Relaxed surfaces of PbTe4Ge2Sn (R3m)

Miller indices refer to the conventional cell with roughly a = 4.3 Å, c = 43.5 Å. A slab's termination, or an adsorbate's site, needn't be the most stable one. Unless it was free, the lattice is the bulk crystal's, which may come from another functional.

A (01-18) slab (8 Ge, 4 Pb, 4 Sn and 16 Te atoms), relaxed in r2SCAN+rVV10 with the first 16 atoms held:
32
Lattice="4.3384 0 0 0 17.808 0 0 0 24.0362" pbc="T T F"
Ge 2.169 6.952 10.316
Pb 2.169 11.429 10.333
Te 0 0.455 10.439
Sn 2.169 2.56 10.357
Te 0 9.237 10.356
Ge 2.169 15.959 10.386
Te 0 5.052 10.538
Te 0 14.068 10.614
Ge 0 4.839 13.422
Pb 0 9.315 13.439
Sn 0 0.446 13.463
Te 2.169 7.123 13.462
Ge 0 13.845 13.492
Te 2.169 16.15 13.545
Te 2.169 2.939 13.644
Te 2.169 11.954 13.72
Te 2.169 11.505 7.267
Te 2.169 2.676 7.354
Sn 0 4.708 7.54
Te 2.169 7.256 7.457
Pb 0 13.631 7.523
Te 2.169 16.274 7.522
Ge 0 9.067 7.599
Ge 0 0.269 7.668
Ge 2.169 2.573 16.384
Te 0 4.928 16.373
Te 0 13.962 16.437
Te 0 0.753 16.497
Pb 2.169 7.028 16.506
Ge 2.169 11.551 16.452
Sn 2.169 15.964 16.502
Te 0 9.737 16.575

A (11-20) slab (10 Ge, 5 Pb, 5 Sn and 20 Te atoms), relaxed in r2SCAN+rVV10:
40
Lattice="7.5143 0 0 2.5048 14.7222 0 0 0 23.0968" pbc="T T F"
Te 4.881 12.889 7.201
Te 4.927 2.282 7.25
Te 7.421 5.666 7.27
Sn 5.132 7.311 7.339
Te 2.398 9.511 7.271
Pb 2.574 14.697 7.29
Ge 2.708 3.696 7.483
Ge 7.72 10.971 7.482
Ge 3.77 11.153 9.144
Ge 6.272 3.87 9.176
Pb 3.713 0.054 9.285
Te 1.143 2.163 9.295
Sn 8.751 7.477 9.314
Te 6.177 9.417 9.314
Te 3.683 5.578 9.369
Te 8.693 12.837 9.351
Te 4.942 2.238 11.548
Ge 2.753 3.658 11.548
Te 7.421 5.669 11.548
Sn 5.159 7.352 11.548
Te 2.407 9.494 11.548
Ge 7.722 10.902 11.548
Te 4.919 12.909 11.548
Pb 2.62 14.707 11.548
Te 3.683 5.578 13.728
Te 8.693 12.837 13.746
Pb 3.713 0.054 13.811
Te 1.143 2.163 13.802
Sn 8.751 7.477 13.783
Te 6.177 9.417 13.783
Ge 6.272 3.87 13.921
Ge 3.77 11.153 13.953
Ge 2.708 3.696 15.614
Ge 7.72 10.971 15.615
Te 4.927 2.282 15.847
Te 7.421 5.666 15.826
Sn 5.132 7.311 15.758
Te 2.398 9.511 15.825
Pb 2.574 14.697 15.807
Te 4.881 12.889 15.896

A (0 1 -1 11) slab (8 Ge, 4 Pb, 4 Sn and 16 Te atoms), relaxed in r2SCAN+rVV10 with the first 12 atoms held:
32
Lattice="4.3384 0 0 2.1692 20.1626 0 0 0 24.8308" pbc="T T F"
Te 4.338 9.885 10.418
Pb 2.169 12.054 10.733
Te 4.338 14.618 11.417
Ge 2.169 16.521 11.483
Te 4.338 18.79 11.891
Sn 4.338 0.72 12.134
Te 2.169 3.155 12.697
Ge 4.338 5.066 12.77
Te 2.169 7.317 13.162
Pb 4.338 9.487 13.477
Te 2.169 12.051 14.161
Ge 4.338 13.954 14.227
Te 2.169 8.155 7.294
Ge 4.338 9.903 7.631
Te 2.169 12.571 7.727
Pb 4.338 14.591 8.262
Te 2.169 17.279 8.717
Ge 4.338 19.029 9.092
Te 4.338 1.256 9.155
Sn 2.169 3.253 9.611
Te 4.338 5.697 9.907
Ge 2.169 7.521 9.973
Te 2.169 16.244 14.477
Sn 4.338 18.373 14.892
Te 4.338 0.542 15.3
Ge 2.169 2.447 15.401
Te 4.338 4.607 15.842
Pb 2.169 6.728 16.132
Te 4.338 9.45 16.728
Ge 2.169 11.225 16.806
Te 4.338 13.806 17.222
Sn 2.169 15.743 17.408

A (01-15) slab (12 Ge, 6 Pb, 6 Sn and 24 Te atoms), relaxed in r2SCAN+rVV10 with the first 18 atoms held:
48
Lattice="8.6768 0 0 2.1692 15.9986 0 0 0 24.7922" pbc="T T F"
Ge 2.169 8.621 10.667
Ge 6.508 8.621 10.667
Te 4.338 6.8 11.254
Te 8.677 6.8 11.254
Sn 2.169 4.32 11.56
Sn 6.508 4.32 11.56
Te 4.338 2.272 12.05
Te 8.677 2.272 12.05
Ge 2.169 0.001 12.445
Ge 6.508 0.001 12.445
Te 2.169 14.189 13.036
Te 6.508 14.189 13.036
Pb 4.338 11.545 13.272
Pb 8.677 11.545 13.272
Te 2.169 9.4 13.72
Te 6.508 9.4 13.72
Ge 4.338 7.15 14.125
Ge 8.677 7.15 14.125
Ge 8.691 9.955 7.591
Te 2.157 8.317 7.914
Te 6.576 8.288 7.887
Sn 8.682 6.104 8.313
Sn 4.327 5.763 8.383
Te 2.227 3.747 8.544
Te 6.524 3.781 8.651
Ge 8.606 1.473 9.347
Ge 4.257 1.727 9.28
Te 4.346 15.73 9.563
Te 8.663 15.723 9.57
Pb 2.204 13.222 10.011
Pb 6.428 13.167 10.023
Te 4.328 11 10.207
Te 8.686 11.005 10.192
Te 2.18 5.336 14.521
Te 6.503 5.356 14.595
Sn 8.688 2.648 15.069
Sn 4.286 2.7 15.068
Te 2.173 0.706 15.409
Te 6.492 0.732 15.394
Ge 2.161 14.309 15.841
Ge 6.5 14.293 15.83
Te 4.324 12.602 16.406
Te 8.685 12.578 16.362
Pb 2.185 10.044 16.616
Pb 6.502 9.85 16.725
Te 4.31 7.744 17.103
Te 8.714 7.752 17.087
Ge 6.514 6.122 17.223
